Relaxed structures: amorphous SiO2/HfO2 with an oxide layer of 75% Pa and 25% Sc

Each slab has the added oxide between SiO2 below and HfO2 above. Learned potentials melted, quenched and relaxed it. DFT then relaxed only its middle, for up to 12 steps.

A slab (Hf24O114Pa6Sc2Si24), relaxed in r2SCAN:
170
Lattice="10.5 0 0 0 10.5 0 0 0 30" pbc="T T F"
O 0.84 8.941 5.452
O 9.098 7.178 5.694
O 3.725 9.862 5.715
O 5.346 7.885 5.771
O 6.382 10.398 5.906
O 1.665 0.791 6.019
O 8.989 4.465 5.956
O 8.192 1.866 6.112
O 4.191 5.452 6.147
O 2.261 3.598 6.183
O 6.791 5.821 6.172
Si 9.937 8.491 6.231
Si 2.143 9.735 6.156
Si 5.168 9.394 6.339
O 8.937 9.77 6.321
Si 8.383 5.905 6.441
Si 7.77 0.373 6.62
Si 5.375 6.476 6.569
Si 1.586 2.216 6.781
Si 9.028 3.075 6.808
O 0.037 2.566 6.987
Si 2.922 4.879 6.975
O 1.899 6.135 7.214
O 2.336 8.826 7.517
O 10.449 7.977 7.685
Si 1.474 7.513 7.994
O 5.347 9.317 7.967
O 8.534 5.994 8.066
O 7.542 0.557 8.215
O 2.355 1.893 8.167
O 5.153 6.781 8.167
O 8.458 3.424 8.306
O 3.437 4.273 8.406
Si 5.214 8.133 9.082
Si 2.932 2.97 9.221
Si 8.52 4.809 9.177
O 1.916 7.176 9.519
Si 7.997 0.517 9.791
O 3.955 8.662 9.927
O 1.621 3.524 10.028
O 9.844 5.112 10.044
O 1.338 9.586 10.034
O 9.252 9.992 9.957
O 7.244 4.817 10.138
O 3.864 2.248 10.312
O 6.308 7.968 10.262
Si 2.462 8.45 10.386
O 8.427 1.86 10.621
O 6.798 10.437 10.707
O 10.209 7.647 10.832
Si 10.413 9.258 10.76
Si 10.168 6.093 11.287
Si 6.512 9.051 11.476
Si 1.223 3.752 11.567
Sc 6.55 4.519 11.909
O 0.973 5.336 11.898
Si 3.847 2.445 11.954
O 10.395 2.926 11.973
O 2.495 8.339 11.998
Si 8.913 2.319 12.114
O 5.019 3.458 12.259
O 8.917 6.026 12.338
O 7.761 8.432 12.333
O 0.219 9.706 12.315
O 2.424 3.101 12.439
O 5.344 9.311 12.542
O 3.931 1.015 12.715
O 7.871 3.331 12.843
O 6.434 6.169 13.128
Si 7.833 6.987 13.056
Si 1.379 8.78 13.079
O 9.012 1.19 13.279
Si 4.918 0.024 13.563
O 0.713 7.438 13.624
O 6.245 0.907 13.953
O 1.808 9.769 14.285
O 8.171 7.083 14.641
Pa 0.1 0.761 14.734
O 5.862 3.879 14.95
O 4.273 9.878 14.875
O 4.179 6.371 14.968
Pa 7.298 2.354 15.093
O 9.551 9.318 15.064
Hf 10.154 7.301 15.286
O 0.117 2.754 15.396
Pa 6.093 5.863 15.565
O 8.768 0.96 15.901
O 0.244 5.519 15.862
O 8.205 3.994 16.12
Hf 2.873 9.678 16.312
O 1.266 7.983 16.415
O 1.068 0.441 16.549
Pa 2.721 6.058 16.505
Pa 7.889 9.475 16.508
O 6.482 0.653 16.598
O 6.326 7.812 16.578
O 2.155 4.228 16.782
Pa 10.309 3.892 17.149
O 4.76 5.253 17.142
O 9.158 7.589 17.099
O 3.742 8.037 17.283
O 3.826 0.484 17.371
O 9.399 2.215 18.158
O 9.418 9.819 18.246
Hf 5.475 0.858 18.436
O 6.738 2.657 18.395
O 1.275 6.242 18.417
Hf 0.176 7.991 18.416
O 1.353 2.567 18.521
O 6.876 9.478 18.466
Hf 5.423 7.926 18.645
O 1.556 9.52 18.572
Hf 0.377 0.82 18.739
O 6.497 6.134 18.706
Sc 5.468 4.203 18.89
O 9.055 4.572 19.221
O 4.415 2.303 19.354
O 4.656 9.777 19.515
O 3.679 4.645 19.653
Hf 8.141 2.604 19.824
O 3.839 7.458 19.87
O 9.224 7.724 19.854
Hf 2.627 2.809 20.014
Hf 7.958 6.081 20.044
Hf 2.371 6.053 20.126
Hf 2.837 9.369 20.118
Hf 8.167 9.658 20.077
O 9.447 0.843 20.273
O 1.795 0.809 20.427
O 6.861 0.842 20.363
O 6.804 4.275 20.54
O 6.733 7.933 20.529
O 1.363 4.342 20.631
O 1.38 7.884 20.552
O 2.677 2.59 22.182
O 7.926 2.602 22.174
O 2.679 6.096 22.181
O 7.929 6.088 22.174
O 2.675 9.593 22.182
O 7.923 9.589 22.173
O 0.152 2.595 22.368
O 5.399 2.595 22.369
O 0.154 6.096 22.373
O 5.402 6.093 22.367
O 0.149 9.595 22.368
O 5.398 9.595 22.369
Hf 1.269 0.844 22.664
Hf 6.515 0.844 22.657
Hf 1.271 4.344 22.664
Hf 6.522 4.344 22.659
Hf 1.271 7.845 22.666
Hf 6.518 7.844 22.656
Hf 3.937 2.592 23.764
Hf 9.184 2.594 23.758
Hf 3.939 6.092 23.762
Hf 9.184 6.091 23.76
Hf 3.934 9.592 23.765
Hf 9.182 9.592 23.757
O 2.643 0.843 24.136
O 7.892 0.845 24.122
O 2.648 4.345 24.134
O 7.895 4.346 24.135
O 2.645 7.845 24.138
O 7.893 7.841 24.126
O 5.085 0.844 24.189
O 10.332 0.843 24.186
O 5.09 4.343 24.187
O 10.336 4.342 24.188
O 5.088 7.842 24.186
O 10.334 7.845 24.189

A slab (Hf24O114Pa6Sc2Si24), relaxed in r2SCAN:
170
Lattice="10.5 0 0 0 10.5 0 0 0 30" pbc="T T F"
O 9.739 0.756 5.452
O 1.187 9.284 5.582
O 9.006 8.667 5.78
O 8.738 3.546 5.879
O 8.251 6.157 5.863
Si 10.173 9.781 6.038
O 2.245 6.961 6.239
O 3.973 8.956 6.181
O 6.047 0.08 6.297
Si 9.345 2.083 6.362
O 5.645 2.652 6.388
O 3.972 4.904 6.388
O 6.487 8.022 6.45
Si 2.411 8.58 6.453
Si 8.047 7.609 6.577
Si 8.325 4.835 6.8
O 3.032 2.526 6.906
Si 5.438 9.182 6.856
O 0.265 2.458 7.029
Si 4.377 3.445 7.02
Si 6.451 1.424 7.1
O 8.058 1.578 7.223
Si 2.793 5.747 7.167
O 1.712 4.614 7.639
O 6.914 4.845 7.647
Si 1.647 2.975 7.661
O 10.213 9.863 7.659
O 9.506 5.06 7.913
O 2.159 9.079 7.989
O 8.411 7.379 8.186
O 3.34 6.514 8.479
O 5.422 9.258 8.499
O 5.941 1.275 8.633
O 4.755 3.789 8.58
O 0.404 7.352 8.582
Si 0.667 8.96 8.603
Si 9.608 6.411 8.811
Si 6.05 4.673 9.028
O 1.731 2.239 9.09
Si 5.159 0.086 9.415
O 3.586 0.424 9.67
O 5.551 6.076 9.672
O 0.961 10.03 9.843
Si 3.995 6.437 9.925
Si 2.022 0.834 9.957
O 6.897 3.966 10.195
O 9.522 6.051 10.356
O 3.734 7.819 10.738
O 3.312 5.261 10.802
O 5.997 10.437 10.782
O 7.445 7.756 11.101
O 1.845 1.133 11.556
Si 7.37 3.71 11.723
Si 9.849 5.277 11.748
O 8.98 3.914 11.776
O 0.892 4.86 11.756
O 7.047 2.156 12.029
Si 6.593 0.62 12.104
Si 2.416 5.185 12.143
Si 3.392 7.963 12.325
O 2.512 9.295 12.587
O 7.867 10.213 12.603
Si 1.598 0.127 12.807
O 6.753 4.747 12.832
O 2.407 6.726 12.808
Pa 7.275 7.34 12.837
O 9.427 6.288 12.962
O 5.342 0.52 13.136
O 4.805 7.787 13.112
O 0.008 10.387 13.078
O 3.024 4.148 13.177
Si 9.041 10.185 13.771
O 2.249 0.81 14.151
O 8.908 8.624 14.338
O 6.917 6.617 14.722
O 0.941 5.197 14.909
O 6.272 9.228 14.923
O 8.596 0.637 14.98
O 5.622 2.502 15.017
Pa 4.777 0.574 15.099
Sc 2.802 4.475 15.054
Pa 0.129 6.992 15.098
Pa 6.456 4.424 15.246
Sc 4.971 7.544 15.199
O 1.024 8.78 15.344
O 4.494 5.533 15.357
Si 1.829 1.55 15.57
O 0.346 2.113 15.606
O 3.771 9.095 15.603
O 3.003 2.641 15.723
O 8.272 3.475 15.669
Pa 7.601 8.952 16.55
O 2.237 0.508 16.741
O 9.051 6.905 16.682
O 5.954 0.442 16.793
Pa 9.143 1.932 16.882
O 1.49 6.888 16.927
O 5.931 7.55 17.001
Hf 2.303 8.806 16.99
O 6.389 4.85 17.302
O 8.893 10.339 17.363
O 8.653 3.651 18.348
O 3.525 7.428 18.281
O 0.29 1.837 18.379
O 0.47 4.682 18.438
Hf 9.107 5.708 18.423
O 1.002 9.51 18.397
Hf 5.364 6.179 18.464
O 3.667 9.902 18.523
O 3.64 4.919 18.567
O 6.844 9.404 18.559
Hf 5.499 0.515 18.781
Hf 2.072 0.857 18.911
Hf 1.883 6.093 18.894
O 3.961 1.913 18.954
O 6.774 1.905 19.063
O 7.481 6.719 19.138
O 10.368 7.035 19.241
Hf 0.129 3.293 20.028
Hf 7.557 3.332 20.141
Hf 3.66 3.582 20.092
Hf 3.709 8.597 20.116
Hf 0.333 8.732 20.123
O 5.303 7.349 20.199
Hf 7.146 8.414 20.212
O 1.917 2.326 20.299
O 5.574 4.416 20.405
O 2.051 7.497 20.396
O 9.05 4.853 20.522
O 8.96 9.373 20.501
O 9.077 2.198 20.619
O 2.011 4.805 20.584
O 5.48 9.961 20.591
O 2.027 10.096 20.602
O 0.246 3.57 22.241
O 3.771 3.571 22.244
O 7.259 3.568 22.247
O 0.261 8.821 22.239
O 3.781 8.822 22.237
O 7.271 8.819 22.242
O 0.262 0.848 22.432
O 3.766 0.85 22.43
O 7.265 0.85 22.439
O 0.263 6.096 22.439
O 3.769 6.097 22.44
O 7.265 6.099 22.445
Hf 2.014 4.99 22.724
Hf 5.517 4.984 22.733
Hf 9.011 4.984 22.73
Hf 2.015 10.239 22.717
Hf 5.517 10.235 22.721
Hf 9.013 10.234 22.723
Hf 0.258 2.321 23.824
Hf 3.763 2.32 23.825
Hf 7.261 2.321 23.832
Hf 0.267 7.573 23.825
Hf 3.772 7.575 23.825
Hf 7.269 7.575 23.832
O 2.012 1.18 24.242
O 5.508 1.175 24.248
O 9.014 1.175 24.25
O 2.006 3.62 24.191
O 5.511 3.618 24.21
O 9.005 3.618 24.208
O 2.018 6.433 24.248
O 2.022 8.873 24.188
O 5.522 8.871 24.2
O 9.018 8.87 24.202
O 5.516 6.429 24.256
O 9.02 6.428 24.254

A slab (Hf24O114Pa6Sc2Si24), relaxed in r2SCAN:
170
Lattice="10.5 0 0 0 10.5 0 0 0 29" pbc="T T F"
O 8.508 2.124 5.088
O 2.84 7.321 5.138
O 8 7.351 5.099
O 0.157 7.94 5.056
O 0.565 1.267 5.243
O 5.884 2.443 5.328
O 5.411 6.386 5.303
O 2.162 9.77 5.253
O 3.276 1.653 5.459
O 7.429 4.682 5.457
O 9.048 9.944 5.454
Si 1.643 8.293 5.636
Si 9.534 1 5.721
Si 9.2 8.319 5.705
Si 7.337 3.072 5.762
Si 6.974 6.236 5.775
Si 1.981 0.748 5.868
Si 3.934 6.487 5.998
O 3.195 5.057 6.223
Si 4.66 1.943 6.278
O 4.979 0.571 7.093
O 1.437 8.235 7.232
O 9.583 1.3 7.325
O 9.196 7.953 7.308
O 7.467 2.858 7.37
O 4.41 3.12 7.367
O 7.012 6.582 7.376
O 4.149 7.168 7.439
O 1.915 0.639 7.514
Si 3.121 4.091 7.511
O 1.792 3.168 7.643
O 7.395 0.229 7.94
Si 8.22 1.629 8.128
Si 5.835 0.018 8.346
Si 8.152 7.243 8.336
O 5.927 8.855 8.516
Si 1.863 1.843 8.605
Si 4.543 8.03 8.721
Si 1.844 8.507 8.779
O 3.272 4.845 8.928
O 3.375 9.128 8.863
O 1.935 7.027 9.475
O 3.144 1.671 9.564
O 8.698 6.592 9.594
O 0.865 9.441 9.565
O 8.149 1.937 9.692
O 0.67 2.083 9.713
O 5.474 0.672 9.754
O 4.54 6.961 9.904
Si 3.149 6.064 9.976
O 10.267 4.485 10.231
Si 4.232 1.223 10.682
Si 9.151 5.494 10.791
O 9.015 10.24 10.898
Si 0.233 3.069 10.96
Si 8.472 1.215 11.134
O 7.802 4.721 11.215
Sc 0.287 9.653 11.412
O 4.69 2.581 11.493
O 2.965 5.684 11.507
O 9.452 2.377 11.73
O 3.833 0.115 11.778
O 9.471 6.482 11.99
O 1.187 3.382 12.205
O 5.71 6.437 12.214
O 7.333 1.034 12.278
O 0.711 0.677 12.56
O 0.713 8.33 12.856
Si 4.499 2.722 13.11
Pa 7.29 5.577 13.102
Pa 3.803 6.375 13.35
O 4.813 4.267 13.549
O 3.104 2.031 13.555
O 3.679 8.379 13.607
Si 6.812 0.613 13.742
O 5.427 1.49 13.764
Hf 3.804 10.365 13.844
O 8.142 7.635 13.948
O 6.203 9.535 13.897
Pa 0.925 2.049 13.996
O 9.281 5.143 14.066
Pa 0.001 6.995 14.102
O 1.899 6.032 14.158
O 1.946 10.343 14.646
O 5.867 6.831 14.687
Si 6.812 8.184 14.736
O 7.113 4.18 14.873
O 7.722 0.844 15.008
O 9.941 2.916 15.567
O 4.307 0.213 15.817
O 4.361 3.041 15.769
O 1.795 2.211 15.881
O 10.258 0.363 15.956
Hf 8.857 4.551 15.986
O 0.722 8.403 15.967
Si 1.13 9.973 15.988
Hf 5.529 4.663 16.117
O 7.235 8.57 16.237
O 10.116 6.157 16.266
O 4.158 6.015 16.587
Sc 7.97 10.448 16.765
O 7.303 5.71 16.896
Pa 4.05 1.67 17.206
O 1.84 0.123 17.345
Pa 0.273 2.015 17.556
O 5.637 3.544 17.787
O 9.312 3.728 17.848
Hf 0.413 7.293 17.814
O 9.186 8.765 17.897
O 6.322 0.24 17.975
O 2.241 8.316 18.042
Hf 7.578 7.285 18.149
O 2.267 2.848 18.197
Hf 3.744 7.01 18.248
O 8.984 0.932 18.263
O 5.599 7.937 18.286
O 1.752 5.864 18.416
O 9.421 6.409 18.878
O 3.907 0.391 19.062
Hf 5.591 9.626 19.433
Hf 2.2 9.815 19.431
O 0.617 0.627 19.533
O 7.11 5.802 19.521
Hf 2.32 4.298 19.571
Hf 5.717 4.313 19.631
Hf 8.978 4.594 19.619
O 4.077 5.603 19.557
Hf 9.426 9.913 19.584
O 0.448 8.555 19.938
O 7.508 8.832 19.939
O 0.381 3.648 20.004
O 4.011 3.182 20.113
O 7.46 3.287 20.091
O 3.848 8.522 20.051
O 2.198 4.509 21.695
O 5.695 4.516 21.693
O 9.197 4.51 21.691
O 2.199 9.758 21.694
O 5.696 9.765 21.691
O 9.193 9.761 21.692
O 2.196 1.98 21.887
O 5.695 1.988 21.885
O 9.197 1.983 21.887
O 2.196 7.23 21.889
O 5.696 7.238 21.892
O 9.196 7.233 21.882
Hf 0.447 3.097 22.177
Hf 3.945 3.101 22.176
Hf 7.446 3.101 22.174
Hf 0.447 8.347 22.174
Hf 3.944 8.35 22.178
Hf 7.447 8.351 22.175
Hf 2.195 0.511 23.279
Hf 5.695 0.515 23.275
Hf 9.194 0.512 23.277
Hf 2.195 5.761 23.28
Hf 5.695 5.764 23.28
Hf 9.195 5.763 23.274
O 0.446 4.467 23.648
O 7.446 4.469 23.648
O 0.444 9.717 23.645
O 7.446 9.719 23.65
O 0.446 1.658 23.706
O 3.945 1.66 23.703
O 7.445 1.662 23.7
O 3.947 4.468 23.651
O 0.443 6.909 23.703
O 3.944 6.91 23.707
O 7.449 6.911 23.702
O 3.947 9.719 23.652

A slab (Hf24O114Pa6Sc2Si24), relaxed in r2SCAN:
170
Lattice="10.5 0 0 0 10.5 0 0 0 30" pbc="T T F"
O 2.934 7.616 5.237
O 2.021 5.082 5.391
O 2.283 10.496 5.605
O 10.009 3.853 5.756
O 4.697 5.555 5.795
Si 3.159 6.142 5.921
O 1.854 2.555 6.011
O 7.084 4.106 6.012
Si 2.674 8.983 6.119
Si 1.091 3.98 6.189
O 6.705 0.15 6.37
Si 2.622 1.268 6.589
O 4.266 1.364 6.577
Si 8.585 3.684 6.602
O 9.384 10.019 6.566
Si 6.032 5.204 6.685
O 4.204 9.258 6.696
O 8.49 2.088 6.946
O 6.965 6.523 6.939
Si 5.177 0.056 6.976
O 1.292 8.655 6.951
Si 8.154 0.487 7.097
O 9.471 7.399 7.169
Si 10.236 8.835 7.362
O 2.877 6.383 7.508
O 1.141 4.42 7.755
O 8.774 4.814 7.783
Si 8.352 6.4 7.801
O 2.164 1.002 8.149
O 5.543 4.683 8.159
O 5.476 10.496 8.539
Si 2.068 5.465 8.572
O 8.065 0.122 8.675
O 3.86 2.712 8.864
O 10.206 9.215 8.942
Si 4.52 4.121 9.29
O 8.006 6.652 9.335
Si 2.906 1.571 9.507
O 3.218 5.008 9.571
O 1.037 6.256 9.57
Si 9.169 10.135 9.751
Si 5.512 0.416 10.102
O 3.916 0.652 10.396
O 9.834 0.91 10.493
O 6.414 1.752 10.472
O 1.716 2.013 10.521
O 5.165 4.018 10.737
Si 8.027 5.962 10.806
O 8.547 9.153 10.848
O 7.624 4.382 10.912
O 5.982 9.586 10.947
Si 0.636 6.227 11.154
Si 6.467 3.233 11.295
O 9.535 6.15 11.34
Si 0.678 1.119 11.38
O 7.045 7.054 11.573
Si 7.19 8.681 11.556
O 1.329 10.164 11.635
O 1.282 4.971 11.936
O 1.192 7.578 11.891
O 3.857 6.151 12.676
Si 1.256 8.959 12.694
O 0.323 1.743 12.838
O 6.362 2.954 12.843
O 3.409 2.819 12.962
O 7.404 9.044 13.123
Pa 2.776 4.625 13.415
O 9.172 3.593 13.614
O 2.538 9.064 13.714
O 10.463 9.133 13.691
O 8.501 0.917 13.837
Si 9.632 2.061 13.892
O 5.825 0.471 13.956
Sc 4.004 7.524 14.037
Sc 5.011 2.257 14.114
Si 7.27 10.375 14.07
O 9.862 6.354 14.316
O 4.638 4.222 14.738
O 2.664 6.419 14.999
O 5.563 6.653 15.186
O 2.879 1.48 15.255
O 7.276 4.558 15.312
Pa 9.546 8.149 15.292
O 10.153 2.314 15.447
Pa 9.388 4.616 15.43
O 4.516 9.047 15.374
O 7.598 9.561 15.479
Si 5.749 5.057 15.579
Hf 2.724 10.001 15.638
O 1.235 4.331 15.844
O 8.014 7.042 16.11
O 1.219 8.545 16.285
O 5.452 1.887 16.424
Hf 6.105 8.34 16.377
Hf 1.63 2.382 16.489
O 1.04 0.461 16.728
Hf 1.932 6.449 16.867
O 10.301 6.372 16.931
O 5.385 4.748 17.129
O 3.723 7.441 17.47
O 3.635 10.241 17.497
O 9.123 8.846 17.693
O 8.574 4.322 17.84
O 6.333 7.056 17.886
O 6.321 9.832 17.899
O 2.91 2.5 18.051
Hf 0.471 9.603 18.088
Pa 4.983 1.396 18.188
O 2.693 5.18 18.252
Pa 8.46 6.49 18.384
Hf 4.69 5.851 18.583
O 1.555 7.835 18.739
O 9.703 0.609 19.011
O 0.419 3.258 19.032
O 7.24 1.598 19.115
Hf 3.32 8.991 19.101
Hf 7.915 10.002 19.07
O 1.792 10.42 19.36
Pa 8.908 2.985 19.498
Hf 2.34 3.718 19.745
O 7.879 7.979 19.7
O 4.519 7.602 19.8
O 9.896 6.138 19.914
O 4.476 3.807 19.974
O 6.3 5.728 19.98
O 4.627 0.257 20.06
O 10.406 9.009 20.447
Hf 0.964 7.235 20.655
O 2.197 5.481 20.844
Hf 6.164 7.646 20.782
Hf 0.515 0.405 20.855
O 7.044 9.717 20.933
O 2.134 1.996 20.958
O 7.903 4.295 21.131
O 2.652 8.584 21.086
O 9.55 1.913 21.231
Hf 5.747 4.249 21.538
Hf 5.691 0.319 21.94
O 4.828 5.998 22.042
O 6.419 2.212 22.052
O 7.285 7.154 22.362
O 5.185 8.675 22.553
O 1.658 10.484 22.551
O 1.293 3.84 22.677
O 1.512 7.099 22.691
O 9.669 10.459 22.675
Hf 2.87 1.848 22.813
Hf 8.508 5.527 22.931
O 9.555 7.318 22.929
Hf 8.475 1.705 22.965
O 3.918 3.666 22.966
Hf 2.812 5.46 22.991
Hf 3.101 8.884 23
O 4.096 0.308 23.238
O 9.164 3.623 23.17
O 7.168 0.121 23.334
Hf 8.171 8.827 23.336
O 6.599 5.04 23.711
Hf 5.726 6.904 23.79
O 3.73 7.051 24.051
Hf 0.476 0.057 24.264
Hf 0.301 3.672 24.371
Hf 0.415 7.21 24.39
O 1.689 1.889 24.476
O 1.77 8.936 24.63
O 9.684 1.707 24.658
O 1.681 5.315 24.699
O 9.705 5.498 24.711
O 7.001 8.031 24.741
O 9.742 8.968 24.815

A slab (Hf24O114Pa6Sc2Si24), relaxed in r2SCAN:
170
Lattice="10.5 0 0 0 10.5 0 0 0 30" pbc="T T F"
O 0.076 7.246 5.374
O 2.615 6.814 5.55
O 7.717 6.801 5.904
O 5.443 2.107 6.041
O 3.907 4.44 5.955
O 1.752 9.341 6.016
O 6.523 4.466 6.092
Si 1.427 7.761 6.126
O 3.986 0.092 6.2
O 5.176 6.732 6.193
Si 9.23 7.217 6.303
Si 3.738 6.014 6.383
O 6.92 10.473 6.386
Si 5.208 3.607 6.518
O 9.103 8.836 6.489
Si 5.449 0.635 6.72
Si 6.545 5.991 6.66
Si 2.524 10.424 6.948
O 1.488 1.186 7.174
Si 8.323 10.082 7.157
O 9.539 5.99 7.348
O 9.348 0.839 7.359
O 10.342 3.313 7.388
O 1.266 7.563 7.743
Si 0.108 1.765 7.868
O 3.376 6.123 7.968
O 5.057 3.62 8.134
Si 10.142 4.735 8.168
O 5.37 0.556 8.34
O 6.45 5.825 8.31
O 2.964 9.984 8.467
O 7.96 9.428 8.584
Si 2.001 6.512 8.739
O 1.083 5.178 8.779
Si 5.653 4.68 9.197
Si 4.172 0.146 9.345
O 9.189 4.314 9.402
O 0.547 1.604 9.452
Si 7.03 9.855 9.947
O 3.303 1.296 10.078
O 2.442 7.115 10.13
O 5.271 9.531 10.057
O 6.737 3.947 10.2
O 4.641 5.456 10.179
O 7.088 0.825 10.546
Si 1.754 1.672 10.566
Si 8.197 4.623 10.62
O 8.063 6.219 10.729
Si 3.604 6.393 11.028
O 1.775 3.189 11.108
O 7.408 8.699 11.148
O 1.501 0.724 11.875
O 2.796 5.365 11.93
Si 8.045 7.314 11.924
O 4.216 7.557 11.892
O 8.626 3.977 12.027
O 4.085 2.929 12.208
Sc 5.514 8.92 12.2
O 4.788 0.373 12.258
Pa 6.051 2.144 12.345
Si 2.743 3.811 12.262
O 9.41 7.442 12.681
O 10.13 2.232 12.891
O 6.763 6.907 12.908
Si 0.417 0.864 13.149
O 6.269 4.184 13.08
O 7.402 0.993 13.302
O 10.065 10.052 13.262
Si 9.366 3.538 13.429
O 2.201 3.798 13.783
Si 6.135 5.605 13.834
O 2.311 9.002 13.821
O 10.343 4.727 13.942
Sc 0.309 8.312 13.877
O 4.837 9.058 14.01
Pa 3.47 0.3 14.093
O 4.586 5.937 14.105
O 1.747 6.526 14.318
O 1.349 1.119 14.479
Si 1.342 4.971 14.531
O 5.131 1.538 14.66
O 8.445 3.158 14.702
Hf 3.621 7.544 14.69
O 7.848 9.042 15.117
O 6.965 5.556 15.229
Pa 7.596 0.603 15.412
O 0.098 8.643 15.78
O 5.512 7.694 15.969
O 9.521 1.028 16.125
O 1.54 4.674 16.123
O 3.63 10.132 16.062
O 2.895 2.098 16.404
O 9.107 5.905 16.503
Pa 7.558 7.435 16.517
O 6.071 10.344 16.634
O 6.629 2.464 16.691
O 3.109 7.539 16.723
Pa 0.886 1.832 16.769
Pa 8.11 4.086 16.802
Hf 4.745 1.488 16.978
Si 10.481 8.854 17.346
O 10.047 3.343 17.424
Hf 4.676 8.857 17.387
Hf 2.054 5.996 17.531
O 8.884 8.946 17.773
O 0.67 10.244 17.932
O 7.128 5.798 18.004
O 0.577 7.474 18.017
O 6.362 8.337 18.414
O 4.323 0.018 18.463
O 3.659 5.324 18.465
O 4.332 2.498 18.716
O 7.695 0.735 18.937
O 1.343 2.044 18.949
O 7.872 3.699 19.161
O 1.015 5.397 19.172
Hf 7.729 9.363 19.598
Hf 4.346 4.124 19.872
O 8.725 7.397 19.916
Hf 0.748 0.221 20.023
Hf 7.704 5.574 19.96
Hf 0.644 3.593 20.105
Hf 0.2 7.039 20.122
O 1.112 8.703 20.099
Hf 4.515 0.905 20.244
Hf 7.785 2.042 20.356
O 9.806 2.168 20.515
O 2.625 0.211 20.703
O 5.79 2.463 20.683
O 2.546 3.998 20.748
O 9.579 4.981 20.711
O 5.917 5.146 20.662
O 9.395 10.023 20.681
O 6.037 10.098 20.683
O 0.747 0.996 22.345
O 4.238 0.996 22.345
O 7.744 0.992 22.343
O 0.75 6.244 22.326
O 4.233 6.244 22.327
O 7.743 6.238 22.324
O 0.745 3.714 22.538
O 4.245 3.715 22.538
O 7.745 3.709 22.529
O 0.748 8.968 22.528
O 4.244 8.969 22.528
O 7.745 8.964 22.521
Hf 2.495 4.832 22.817
Hf 5.996 4.826 22.812
Hf 9.495 4.825 22.812
Hf 2.495 10.087 22.825
Hf 5.996 10.082 22.82
Hf 9.497 10.081 22.821
Hf 0.745 2.244 23.932
Hf 4.245 2.245 23.931
Hf 7.745 2.243 23.928
Hf 0.747 7.492 23.913
Hf 4.243 7.493 23.913
Hf 7.746 7.49 23.907
O 2.494 0.949 24.308
O 5.995 0.946 24.298
O 9.495 0.944 24.3
O 9.492 3.39 24.349
O 2.494 6.199 24.291
O 5.993 6.197 24.278
O 9.496 6.194 24.28
O 2.495 8.642 24.344
O 5.997 8.637 24.34
O 9.494 8.635 24.338
O 2.495 3.394 24.351
O 5.998 3.391 24.35
